Relaxed crystal structures

SiHS (Fdd2), no spin, relaxed in r2SCAN:
{"group": "Fdd2", "cell": {"a": 12.023, "b": 8.119, "c": 10.118}, "sites": [["Si", "16b", 0.0912, 0.9453, 0], ["S", "16b", 0.1648, 0.9407, 0.1926], ["H", "16b", 0.1605, 0.0383, 0.9036]]}

SiHS (P64), no spin, relaxed in r2SCAN:
{"group": "P6_4", "cell": {"a": 9.294, "c": 6.11}, "sites": [["Si", "6c", 0.5955, 0.143, 0], ["S", "6c", 0.7224, 0.1863, 0.3079], ["H", "6c", 0.7126, 0.1887, 0.8143]]}
